Relaxed surfaces of TiV11SiGa3 (Cm)

Miller indices refer to the conventional cell with roughly a = 9.5 Å, b = 9.5 Å, c = 6.7 Å, beta = 135.3°. A slab's termination, or an adsorbate's site, needn't be the most stable one. Unless it was free, the lattice is the bulk crystal's, which may come from another functional.

A (001) slab (18 Ga, 6 Si, 6 Ti and 66 V atoms), relaxed in PBEsol with the first 36 atoms held:
96
Lattice="6.706 0 0 0.1462 13.4112 0 0 0 28.8646" pbc="T T F"
V 6.624 0.083 12.085
Ti 3.375 3.367 12.065
V 6.697 6.789 12.085
Ti 3.448 10.073 12.065
V 4.185 0.881 13.19
V 5.853 2.531 13.19
V 4.258 7.586 13.19
V 5.926 9.236 13.19
Ga 1.664 1.724 13.256
Ga 5.037 5.06 13.256
Ga 1.737 8.429 13.256
Ga 5.11 11.766 13.256
V 0.845 4.253 13.351
V 2.517 5.907 13.351
V 0.918 10.958 13.351
V 2.59 12.612 13.351
V 0.095 6.684 14.327
V 0.168 13.389 14.327
V 3.313 3.43 14.539
V 3.386 10.135 14.539
V 2.485 0.817 15.617
Ga 5.005 1.72 15.6
V 0.833 2.64 15.577
V 5.935 4.23 15.617
Si 1.684 5.077 15.621
V 4.13 5.902 15.577
V 2.558 7.523 15.617
Ga 5.078 8.425 15.6
V 0.906 9.345 15.577
V 6.008 10.935 15.617
Si 1.758 11.782 15.621
V 4.204 12.607 15.577
Ti 6.681 0.026 16.78
V 3.296 3.447 16.8
Ti 6.754 6.731 16.78
V 3.369 10.153 16.8
Ti 0.725 12.881 7.315
V 2.955 10.522 7.535
Ga 1.714 1.677 8.412
Ga 1.712 8.352 8.41
Ga 5.176 11.759 8.394
Ga 5.103 5.053 8.473
V 4.293 0.911 8.661
V 5.905 2.501 8.724
V 1.024 4.317 8.662
V 2.45 5.737 8.667
V 4.231 7.588 8.744
V 5.847 9.193 8.682
V 0.899 10.832 8.802
V 2.725 12.63 8.797
V 3.464 3.296 9.51
V 6.703 6.781 9.637
V 3.45 10.056 9.588
V 6.646 0.077 9.657
V 0.803 2.539 10.802
V 4.265 5.934 10.826
V 0.835 9.189 10.833
V 4.338 12.669 10.841
V 2.566 0.925 10.874
Si 5.025 1.72 10.934
V 5.864 4.18 10.874
V 2.599 7.54 10.868
Si 5.103 8.383 10.939
V 5.951 10.872 10.896
Ga 1.668 5.083 11.004
Ga 1.749 11.804 11.018
Ga 1.614 1.761 17.928
Ga 5.047 5.034 17.924
V 2.586 5.9 17.935
Ga 1.726 8.464 17.89
Ga 5.073 11.823 17.912
V 4.101 0.915 18.01
V 5.787 2.525 18.032
V 0.899 4.271 17.955
V 4.231 7.585 18.041
V 5.887 9.325 18.021
V 0.876 11 17.953
V 2.543 12.613 17.995
V 3.421 10.15 19.211
V 3.374 3.365 19.254
V 6.743 6.805 19.3
V 6.575 0.074 19.369
V 2.51 0.863 20.12
V 0.821 9.29 20.138
V 0.682 2.64 20.175
V 5.953 4.107 20.166
V 4.316 6.035 20.156
V 2.597 7.641 20.152
V 5.737 11 20.249
Si 4.944 1.714 20.327
Si 5.058 8.483 20.304
V 4.312 12.586 20.275
Ga 1.779 5.098 20.426
Ga 1.68 11.798 20.427
V 0.366 7.198 21.352
Ti 3.13 9.803 21.54

A (001) slab (9 Ga, 3 Si, 3 Ti and 33 V atoms), relaxed in PBEsol with the first 16 atoms held:
48
Lattice="6.706 0 0 -0.0731 6.7056 0 0 0 27.7397" pbc="T T F"
Ga 4.964 1.645 12.131
V 5.78 4.175 12.065
Ga 1.591 4.982 12.131
V 4.112 5.825 12.065
V 2.444 0.799 12.226
V 0.772 2.453 12.226
V 0.022 0.022 13.202
V 3.24 3.276 13.414
V 4.057 0.804 14.452
Si 1.611 1.629 14.496
V 5.862 2.476 14.492
V 0.76 4.066 14.452
Ga 4.932 4.986 14.475
V 2.412 5.889 14.492
V 3.223 3.259 15.675
Ti 6.607 6.68 15.655
Ga 5.032 1.661 7.345
Ga 1.606 5.05 7.345
V 2.378 0.979 7.562
V 0.953 2.388 7.562
V 5.824 4.167 7.632
V 4.103 5.869 7.632
V 3.412 3.45 8.382
V 6.546 6.617 8.51
V 4.187 0.764 9.705
V 0.718 4.195 9.705
V 5.801 2.538 9.752
Si 4.952 5.007 9.816
V 2.475 5.828 9.752
Ga 1.598 1.616 9.899
Ti 3.316 3.353 10.961
V 6.542 6.614 10.988
V 2.445 0.796 16.819
Ga 4.935 1.628 16.801
V 0.769 2.454 16.819
Ga 1.574 4.952 16.801
V 5.763 4.11 16.892
V 4.047 5.808 16.892
V 3.272 3.308 18.107
V 6.553 6.624 18.158
V 4.196 0.746 19.113
V 5.717 2.473 19.107
V 0.701 4.204 19.113
Si 4.899 4.953 19.137
V 2.411 5.743 19.107
Ga 1.609 1.626 19.279
V 6.505 6.576 20.228
Ti 3.321 3.358 20.425

A (010) slab (9 Ga, 3 Si, 3 Ti and 33 V atoms), relaxed in PBEsol with the first 18 atoms held:
48
Lattice="6.6573 0 0 -0.0016 6.6798 0 0 0 29.0057" pbc="T T F"
V 3.372 0.11 12.12
V 6.606 3.314 12.118
V 5.751 0.875 13.264
Ga 1.651 1.701 13.34
V 4.185 2.503 13.286
Ga 4.979 5.041 13.317
V 2.422 4.215 13.393
V 0.856 5.842 13.371
V 0.042 3.45 14.536
V 3.277 6.654 14.539
Ti 0.832 0.835 15.712
Ga 4.972 1.69 15.712
V 2.522 2.644 15.712
V 4.106 4.258 15.712
Si 1.653 5.049 15.712
V 5.798 5.736 15.712
V 0.042 3.45 16.888
V 3.277 6.654 16.885
V 3.485 0.203 7.536
Ga 5.006 4.973 8.448
Ga 1.572 1.697 8.452
V 2.378 4.365 8.627
V 0.964 5.778 8.656
V 5.726 0.764 8.771
V 4.039 2.451 8.763
V 3.335 0.054 9.707
V 6.622 3.314 9.69
V 0.779 0.894 10.933
V 2.442 2.466 10.895
Ti 4.174 4.168 10.908
V 5.84 5.945 10.892
Si 4.985 1.707 10.982
Ga 1.634 5.019 11.035
Ga 1.645 1.719 18.026
V 5.794 0.876 18.139
V 4.169 2.537 18.131
V 2.435 4.21 18.058
Ga 4.97 5.019 18.083
V 0.816 5.864 18.068
V 3.333 0.083 19.353
V 6.645 3.344 19.384
V 0.843 0.959 20.35
V 2.545 2.429 20.299
V 5.754 6.034 20.291
Si 5.02 1.748 20.438
Ga 1.615 5.056 20.52
Ti 4.241 4.272 20.559
V 3.346 0.237 21.494

A (11-1) slab (6 Ga, 2 Si, 2 Ti and 22 V atoms), relaxed in PBEsol with the first 12 atoms held:
32
Lattice="6.6573 0 0 3.3278 5.8211 0 0 0 24.9045" pbc="T T F"
V 0.78 0.599 10.718
V 6.701 4.993 10.705
V 4.187 3.426 10.763
Ga 8.31 3.01 11.451
V 9.181 5.494 12.039
V 3.373 1.098 12.054
V 5.753 2.474 12.084
Ga 4.973 4.947 12.821
V 7.516 1.579 13.548
Ti 7.491 4.456 13.521
V 3.28 3.001 13.553
Ga 4.982 1.075 14.173
Ga 8.235 2.969 7.529
Ti 4.372 2.468 7.983
V 6.565 0.863 8.193
V 7.454 5.557 8.175
Ga 4.998 4.92 8.771
V 2.543 1.519 9.431
V 9.077 4.526 9.402
V 6.6 2.917 9.461
Si 4.967 1.084 10.099
V 2.464 0.644 14.996
V 5.826 3.445 15.023
V 3.275 4.917 14.966
Si 8.309 3.008 15.439
V 6.69 1.188 16.208
V 4.027 2.536 16.204
V 7.55 5.333 16.211
Ga 4.964 4.963 16.996
V 2.259 1.659 17.418
V 6.813 3.145 17.414
V 2.485 4.241 17.429

A (20-1) slab (9 Ga, 3 Si, 3 Ti and 33 V atoms), relaxed in PBEsol with the first 16 atoms held:
48
Lattice="6.7052 0 0 -0.0747 6.7048 0 0 0 27.7076" pbc="T T F"
V 4.983 1.709 12.066
V 1.653 5.001 12.066
Ga 0.017 0.017 13.196
V 2.546 0.906 13.208
V 0.878 2.556 13.208
Si 3.318 3.355 13.191
V 5.75 4.142 13.178
V 4.078 5.796 13.178
V 5 1.758 14.324
V 1.702 5.02 14.324
V 2.494 2.522 15.487
V 4.084 4.13 15.503
Ga 3.374 0.005 15.552
V 0.918 0.928 15.642
Ga -0.032 3.374 15.552
Ti 5.824 5.889 15.583
V 5.121 1.64 7.427
V 1.583 5.139 7.427
Ga 3.346 3.384 8.339
Si 0.006 0.006 8.502
V 2.49 0.764 8.538
V 0.737 2.499 8.538
V 5.917 4.225 8.556
V 4.159 5.964 8.556
V 5.048 1.668 9.539
V 1.612 5.066 9.539
V 0.797 0.806 10.798
Ti 2.508 2.536 10.83
V 5.792 5.857 10.777
Ga 3.345 0.004 10.873
Ga -0.033 3.345 10.873
V 4.203 4.25 10.889
V 5.068 1.667 16.738
V 1.61 5.086 16.738
Si 0.011 0.012 17.859
V 2.471 0.811 17.938
V 0.783 2.48 17.938
Ga 3.308 3.345 17.864
V 5.856 4.248 17.94
V 4.182 5.903 17.94
V 5.087 1.631 19.147
V 1.574 5.105 19.147
V 0.855 0.865 20.034
V 4.229 4.276 20.016
V 5.844 5.909 20.091
Ga 3.37 0 20.325
Ti 2.581 2.61 20.333
Ga -0.038 3.37 20.325

A (110) slab (6 Ga, 2 Si, 2 Ti and 22 V atoms), relaxed in PBEsol with the first 12 atoms held:
32
Lattice="6.6798 0 0 -3.3391 5.8146 0 0 0 24.9386" pbc="T T F"
Ga 4.981 2.811 10.765
V 5.764 0.347 11.421
V 2.467 3.296 11.368
V 0.028 4.726 11.413
Ga 1.652 0.843 12.13
V 4.286 1.316 12.809
V -0.107 2.796 12.874
V 4.18 4.218 12.875
Ga 1.642 4.698 13.508
V -0.107 0.868 14.22
Ti 2.507 2.284 14.194
V -0.872 5.096 14.171
V 4.19 0.217 7.545
V 1.211 3.401 7.473
V 3.167 4.939 7.552
Ga 1.673 0.895 8.005
Ti -0.767 4.218 8.631
V 5.76 1.244 8.743
V 3.251 2.918 8.769
Si 1.631 4.738 9.509
V 3.379 0.819 10.018
V 0.823 2.386 9.996
V -2.6 5.227 10.023
Si 4.972 2.76 14.8
V 4.193 0.427 15.527
V 0.666 3.255 15.579
V 3.389 4.613 15.555
Ga 1.645 0.795 16.206
V -0.808 1.455 16.747
V 3.47 2.613 16.786
V -1.014 4.128 16.772
Ga 1.661 4.718 17.429

A (120) slab (18 Ga, 6 Si, 6 Ti and 66 V atoms), relaxed in PBEsol with the first 32 atoms held:
96
Lattice="6.6798 0 0 0.0033 16.3768 0 0 0 25.406" pbc="T T F"
V 0.839 4.746 11.238
V 2.425 8.751 11.226
Ti 2.506 0.607 11.257
V 0.841 12.885 11.307
Si 4.972 1.275 11.736
V 3.367 3.279 11.728
Ga 4.981 5.374 11.725
V 0.028 7.395 11.698
Ga 4.993 9.455 11.73
Ga 4.982 13.549 11.744
V 3.234 11.545 11.78
V 6.574 15.657 11.754
V 2.467 6.032 12.131
V 0.697 1.981 12.242
V 0.947 10.127 12.212
V 2.469 14.145 12.236
V 5.764 3.269 13.164
V 4.18 7.403 13.245
Ti 5.848 11.501 13.196
V 4.182 15.641 13.176
V 3.367 1.913 13.636
Ga 1.652 3.973 13.668
V 6.573 6.062 13.718
Ga 1.642 8.066 13.682
V 3.234 10.175 13.692
Si 1.635 12.17 13.674
V 0.03 14.173 13.666
Ga 1.643 16.268 13.663
V 5.806 0.55 14.069
V 4.286 4.645 14.15
V 5.808 8.663 14.174
V 4.039 12.876 14.18
Ti 2.6 11.485 7.423
V 2.388 3.462 7.596
V 0.877 7.569 7.622
V 0.894 15.744 7.634
Ga 4.995 0.016 7.823
Ga 4.94 4.041 7.845
Ga 4.96 8.237 7.82
V 6.653 2.122 7.983
V 3.234 6.243 7.98
V 6.619 10.379 7.991
Si 5.018 12.315 7.963
V 3.314 14.343 7.981
V 2.304 0.553 8.288
V 1.002 4.652 8.307
V 2.364 8.723 8.405
V 0.874 12.905 8.465
Ti 5.869 6.067 9.221
V 4.108 1.948 9.318
V 4.169 10.232 9.258
V 5.83 14.284 9.29
V 0.02 8.792 9.728
V 3.327 12.91 9.732
V 6.624 0.652 9.79
V 3.273 4.749 9.772
Ga 1.685 10.848 9.826
Ga 1.642 2.648 9.892
Si 1.638 6.721 9.863
Ga 1.644 14.917 9.91
V 5.817 3.26 10.244
V 4.055 7.433 10.222
V 5.866 11.491 10.216
V 4.238 15.577 10.216
V 0.803 1.923 15.162
Ti 2.53 6.009 15.199
V 0.809 10.152 15.159
V 2.438 14.205 15.181
Ga 4.951 10.797 15.521
Ga 4.976 14.91 15.515
Ga 4.999 2.574 15.558
Si 4.983 6.725 15.553
V 6.639 12.799 15.611
V 3.277 0.536 15.681
V 6.622 4.658 15.723
V 3.338 8.694 15.679
V 0.697 7.393 16.131
V 2.484 11.477 16.092
V 0.806 15.532 16.066
V 2.518 3.206 16.19
V 4.295 4.721 16.969
V 5.675 8.759 17.023
V 4.273 12.882 17.084
Ti 5.72 0.544 17.16
V 0.01 3.143 17.439
V 6.599 11.31 17.431
V 3.226 15.459 17.437
Si 1.587 1.132 17.45
V 3.447 7.238 17.476
Ga 1.699 5.238 17.632
Ga 1.628 9.348 17.562
Ga 1.586 13.419 17.571
V 3.871 2.044 17.757
V 5.884 6.048 17.77
V 4.16 10.004 17.783
V 5.685 14.019 17.793

A (12-1) slab (18 Ga, 6 Si, 6 Ti and 66 V atoms), relaxed in PBEsol with the first 32 atoms held:
96
Lattice="6.6573 0 0 -0.0033 16.4134 0 0 0 25.4819" pbc="T T F"
V 2.52 13.129 11.231
V 0.858 0.679 11.278
V 0.856 8.935 11.348
V 2.47 4.72 11.375
V 3.372 2.176 11.746
V 0.04 14.467 11.72
Ga 4.98 0.058 11.788
Si 4.982 4.161 11.774
V 6.606 6.149 11.796
Ga 4.979 8.251 11.769
V 3.277 10.274 11.827
Ga 4.97 12.352 11.785
V 0.778 3.517 12.234
V 2.42 15.754 12.206
V 2.422 7.623 12.311
Ti 0.83 11.656 12.282
V 5.851 2.204 13.171
V 4.185 6.167 13.219
V 5.798 10.208 13.315
V 4.184 14.423 13.288
Ga 1.644 1.427 13.725
V 3.372 3.542 13.66
Ga 1.651 5.546 13.728
V 0.042 7.664 13.686
Si 1.653 9.649 13.714
V 3.277 11.637 13.737
Ga 1.649 13.739 13.709
V 6.605 15.762 13.767
V 5.751 4.829 14.146
Ti 4.161 0.731 14.222
V 4.106 9.005 14.174
V 5.75 13.111 14.251
V 2.701 2.242 7.689
V 0.854 6.123 7.688
V 2.526 10.194 7.676
V 0.884 14.327 7.667
Ga 4.971 5.435 7.835
Ga 5.046 1.302 7.91
Ga 4.999 13.618 7.874
V 0.001 3.365 7.997
V 3.321 7.499 7.989
Si 4.987 9.556 7.969
V 6.654 11.48 8.022
V 3.303 15.601 8.018
Ti 0.981 0.69 8.308
V 2.334 4.9 8.408
V 0.931 8.993 8.402
V 2.362 13.102 8.445
V 4.103 3.448 9.327
V 5.889 7.614 9.264
V 4.158 11.62 9.276
V 5.869 15.697 9.409
V 3.31 0.689 9.767
V 6.637 4.783 9.792
V 3.328 8.926 9.771
V 0.036 13.051 9.79
Ga 1.643 2.763 9.9
Ga 1.68 11.003 9.92
Si 1.668 15.118 9.893
Ga 1.647 6.898 9.962
V 4.113 14.431 10.246
V 5.828 2.108 10.325
Ti 4.167 6.184 10.286
V 5.801 10.305 10.263
V 0.835 3.451 15.24
V 2.493 7.649 15.181
V 0.777 11.648 15.191
V 2.499 15.729 15.29
Ga 4.972 6.899 15.544
Ga 4.978 2.803 15.575
Ga 4.934 11.023 15.629
Si 4.974 15.113 15.581
V 6.619 0.743 15.729
V 3.304 4.882 15.696
V 6.649 9.014 15.668
V 3.332 13.132 15.712
V 2.461 10.337 16.143
V 0.743 14.491 16.125
V 2.495 2.153 16.235
Ti 0.767 6.207 16.257
V 4.302 0.688 17.047
V 5.694 13.12 16.979
V 4.282 8.905 17.121
V 5.633 4.767 17.179
V 0.023 2.312 17.468
Si 1.708 4.201 17.531
V 3.306 6.327 17.477
V -0.001 10.507 17.467
V 3.431 14.588 17.479
Ga 1.663 0.152 17.636
Ga 1.649 8.38 17.631
Ga 1.599 12.509 17.576
V 5.692 7.793 17.838
V 5.794 15.758 17.842
V 4.195 3.599 17.871
Ti 4.083 11.671 18.031

A (42-1) slab (18 Ga, 6 Si, 6 Ti and 66 V atoms), relaxed in PBEsol with the first 32 atoms held:
96
Lattice="6.7052 0 0 -0.127 16.4129 0 0 0 25.3514" pbc="T T F"
V 2.546 4.797 11.203
V 4.084 8.754 11.229
V 2.371 12.891 11.246
V 4.297 0.75 11.256
V 5 6.135 11.627
Ga 0.017 4.063 11.704
Ga -0.032 8.164 11.703
V 1.604 10.26 11.734
Si -0.061 12.254 11.708
V 5.029 14.267 11.679
Ga -0.079 16.357 11.713
V 1.728 2.005 11.768
V 2.494 7.429 12.139
V 4.152 3.294 12.222
V 4.205 11.61 12.181
Ti 2.445 15.703 12.21
V 5.873 10.26 13.129
V 5.825 1.941 13.172
V 0.918 6.213 13.182
V 0.705 14.217 13.156
Si 3.393 1.304 13.635
V 1.777 3.317 13.606
Ga 3.374 5.407 13.639
Ga 3.344 9.526 13.631
V 1.622 11.598 13.553
Ga 3.294 13.626 13.63
V 5.054 7.468 13.695
V 4.93 15.723 13.66
V 0.953 0.66 14.108
Ti 5.899 4.753 14.136
V 0.774 8.757 14.148
V 5.821 12.892 14.066
V 2.536 1.828 7.624
V 4.337 6.413 7.603
V 2.365 10.2 7.648
V 4.067 14.198 7.625
Ga 0.01 5.331 7.814
Ga 6.598 9.389 7.777
Ga -0.083 13.555 7.802
Si 0.058 1.19 7.916
V 5.127 3.121 7.948
V 1.759 7.35 7.935
V 4.906 11.444 7.905
V 1.576 15.567 7.981
V 4.113 0.7 8.342
Ti 2.629 4.777 8.295
V 2.578 12.991 8.331
V 4.012 8.87 8.431
V 5.755 15.669 9.242
V 0.816 3.284 9.274
V 5.752 7.397 9.282
V 0.86 11.639 9.27
V 1.727 0.621 9.739
V 4.988 4.766 9.673
V 1.678 8.796 9.688
V 4.966 12.906 9.731
Ga 3.363 2.723 9.845
Si 3.321 6.784 9.819
Ga 3.292 10.91 9.878
Ga 3.292 15.007 9.882
V 5.905 2.013 10.191
V 0.909 6.115 10.181
Ti 5.819 10.226 10.216
V 0.737 14.295 10.221
V 4.192 3.271 15.131
V 4.203 11.58 15.131
V 2.439 15.674 15.11
V 2.459 7.416 15.164
Ga 0.055 2.672 15.45
Si 0.011 6.762 15.501
Ga -0.012 10.854 15.474
Ga -0.073 14.995 15.501
V 5.084 0.666 15.607
V 1.681 4.785 15.606
V 5.059 8.82 15.62
V 1.631 12.955 15.602
V 2.533 2.008 16.031
V 4.293 6.122 16.081
V 4.154 14.298 16.105
Ti 2.46 10.195 16.157
V 0.836 0.661 16.888
V 6.07 4.703 16.999
V 0.641 8.725 17.024
V 5.942 12.866 16.987
V 1.698 14.423 17.345
V 5.137 2.151 17.365
V 1.64 6.242 17.379
V 5.001 10.412 17.376
Si 3.309 12.346 17.415
Ga 3.4 0.047 17.507
Ga 3.391 4.147 17.495
Ga 3.376 8.171 17.546
V 0.833 3.424 17.725
V 5.927 7.506 17.749
V 0.767 11.75 17.736
Ti 5.796 15.656 17.902

A (31-2) slab (12 Ga, 4 Si, 4 Ti and 44 V atoms), relaxed in PBEsol with the first 26 atoms held:
64
Lattice="6.7052 0 0 -3.2293 11.0977 0 0 0 25.9939" pbc="T T F"
V 2.423 0.278 10.846
V 1.674 2.922 10.87
Ti 2.572 5.787 10.916
Ga 0.048 5.031 11.237
V -2.478 9.878 11.549
V 4.297 4.233 11.71
V -1.648 7.036 11.654
Ga 0.092 9.047 11.959
V 5.873 2.725 12.247
V 2.621 8.247 12.347
V 1.852 11.068 12.256
Ga 3.347 1.981 12.669
V 0.758 1.276 12.946
V 0.953 6.754 13.048
V 1.728 4.055 13.053
Si 3.393 6.024 13.372
V -0.881 5.306 13.695
V -1.63 7.951 13.719
Ti -0.732 10.815 13.765
Ga 3.449 10.059 14.086
V 4.152 3.809 14.398
V 4.983 0.966 14.503
V 0.993 9.262 14.559
Ga 0.017 2.978 14.808
V 1.777 4.998 15.105
V 2.569 7.753 15.096
V -0.945 4.634 7.588
V 4.346 7.648 7.605
Si 0.153 6.918 7.726
Ti 5.712 1.011 8.133
V 2.746 6.394 8.074
V 1.738 8.876 8.127
Ga -0.027 11.035 8.365
V 1.486 1.957 8.817
V 0.995 4.853 8.86
V -2.539 10.344 8.906
Ga 3.461 3.928 8.984
V -1.576 5.972 9.354
V -0.757 8.749 9.361
V -0.772 3.248 9.569
Ga 3.433 8.069 9.911
V 1.787 10.129 10.045
V 0.879 7.362 10.11
V 4.161 1.706 10.195
Si -0.053 1.004 10.534
V 2.559 2.2 15.214
Ga 0.057 6.989 15.43
V 4.228 6.269 15.836
V 0.908 0.699 15.881
V -1.564 9.067 15.92
Si 0.11 11.046 16.141
V 2.519 10.348 16.609
V 4.967 1.899 16.682
Ti -0.704 4.751 16.679
Ga 3.386 4.023 17.01
V 0.964 3.173 17.167
V 1.723 6.148 17.196
V 0.773 8.763 17.203
Ga 3.396 8.128 17.651
V 2.576 1.61 17.84
V -0.784 7.327 17.773
V -1.453 10.168 17.91
Ga 0.059 1.034 18.34
V 4.236 0.075 18.413

A (13-1) slab (12 Ga, 4 Si, 4 Ti and 44 V atoms), relaxed in PBEsol with the first 24 atoms held:
64
Lattice="6.6573 0 0 3.3262 11.0962 0 0 0 26.1375" pbc="T T F"
V 7.434 8.909 10.935
V 3.278 0.481 10.964
V 4.185 3.302 11.01
Ga 1.651 2.555 11.305
V 5.85 7.452 11.628
V 5.751 1.842 11.729
V 6.606 4.537 11.716
Ga 8.299 6.59 12.038
V 3.37 8.685 12.344
V 0.858 0.25 12.368
Ti 4.16 5.819 12.405
Ga 8.306 10.645 12.761
V 5.75 9.867 13.047
V 3.372 1.642 13.09
V 2.47 4.212 13.169
Si 4.982 3.591 13.465
V 7.435 2.877 13.805
V 6.606 5.545 13.835
V 7.513 8.367 13.88
Ga 4.979 7.62 14.175
V 5.851 1.42 14.498
V 2.422 6.906 14.599
V 3.277 9.601 14.586
Ga 1.644 0.559 14.908
V 6.84 2.725 7.481
V 6.059 5.245 7.671
Si 1.8 4.556 7.78
V 4.231 3.931 8.196
V 3.362 6.467 8.199
V 4.12 9.399 8.342
Ga 8.259 8.543 8.408
V 2.525 2.438 8.884
V 5.68 7.927 8.928
V 6.529 10.484 8.885
Ga 4.965 1.526 9.125
V 6.693 3.574 9.431
V 7.507 6.312 9.443
Ti 0.897 0.757 9.485
Ga 5.017 5.603 9.967
V 2.503 4.832 10.216
V 3.349 7.651 10.163
V 9.127 10.311 10.247
Si 4.97 9.646 10.658
V 3.338 2.647 15.326
V 4.093 5.314 15.27
Ti 7.517 10.94 15.308
Ga 1.591 4.617 15.588
V 5.755 3.839 15.976
V 6.637 6.678 16.049
V 5.84 9.321 16.011
Si 8.294 8.662 16.241
V 0.922 2.302 16.599
V 4.061 7.981 16.688
V 3.236 10.623 16.811
Ga 5.021 1.659 17.193
V 2.471 0.902 17.337
V 3.247 3.747 17.336
V 2.335 6.443 17.262
Ga 4.881 5.743 17.758
V 7.507 10.325 17.945
Ti 7.335 4.675 18.042
V 6.763 7.799 18.021
V 9.166 8.691 18.546
Ga 5.01 9.755 18.459

A (130) slab (12 Ga, 4 Si, 4 Ti and 44 V atoms), relaxed in PBEsol with the first 24 atoms held:
64
Lattice="6.6798 0 0 -3.3375 11.0656 0 0 0 26.0879" pbc="T T F"
V 3.232 5.54 10.944
V 4.178 2.732 10.989
V 4.038 8.284 10.951
Ga 1.64 3.462 11.303
V 2.425 9.714 11.634
V -0.109 1.495 11.69
V -0.874 4.136 11.684
Ga -1.687 10.494 12.007
V 0.839 5.773 12.347
V 0.028 8.461 12.336
V 4.284 0.176 12.363
Ga -1.699 6.476 12.717
V 2.467 7.195 13.001
Ti 2.506 1.7 13.091
V 3.367 4.414 13.087
Si 4.972 2.442 13.445
V -0.109 0.482 13.812
V 0.697 3.226 13.82
V -2.5 8.74 13.858
Ga 1.642 9.47 14.172
V -0.916 4.656 14.502
V -0.107 7.503 14.558
V -0.872 10.143 14.552
Ga 1.652 5.437 14.875
Ti 6.084 0.61 7.495
V 0.271 3.525 7.541
Si 1.778 1.573 7.797
V 4.2 2.175 8.247
V -0.028 10.707 8.176
V 0.768 7.581 8.303
Ga -1.779 8.585 8.368
V 3.098 6.623 8.82
V 2.479 3.732 8.871
V 2.358 9.163 8.92
Ga 4.972 4.507 9.091
V 0.011 2.494 9.403
V -2.489 10.805 9.441
V 0.928 5.223 9.546
Ga 5.038 0.439 9.903
V 0.014 9.467 10.102
V 2.56 1.191 10.186
Ti -0.887 6.762 10.161
Si 1.612 7.47 10.641
V 4.133 0.707 15.248
V 3.333 3.387 15.305
V 4.265 6.152 15.275
Ga 1.611 1.4 15.496
V 5.806 2.164 15.95
Ti 2.506 7.707 15.976
V 3.33 10.454 16.037
Si -1.722 8.451 16.228
V 0.929 3.665 16.583
V 0.66 9.178 16.714
V -0.12 6.477 16.795
Ga 5.016 4.349 17.153
V 3.175 2.272 17.334
V 2.501 5.121 17.303
V -1.031 10.715 17.285
Ga 4.921 0.315 17.753
V 0.716 1.26 17.835
V 4.186 6.758 17.908
V 3.445 9.312 18.028
Ga 1.684 7.351 18.468
V -0.805 8.347 18.515
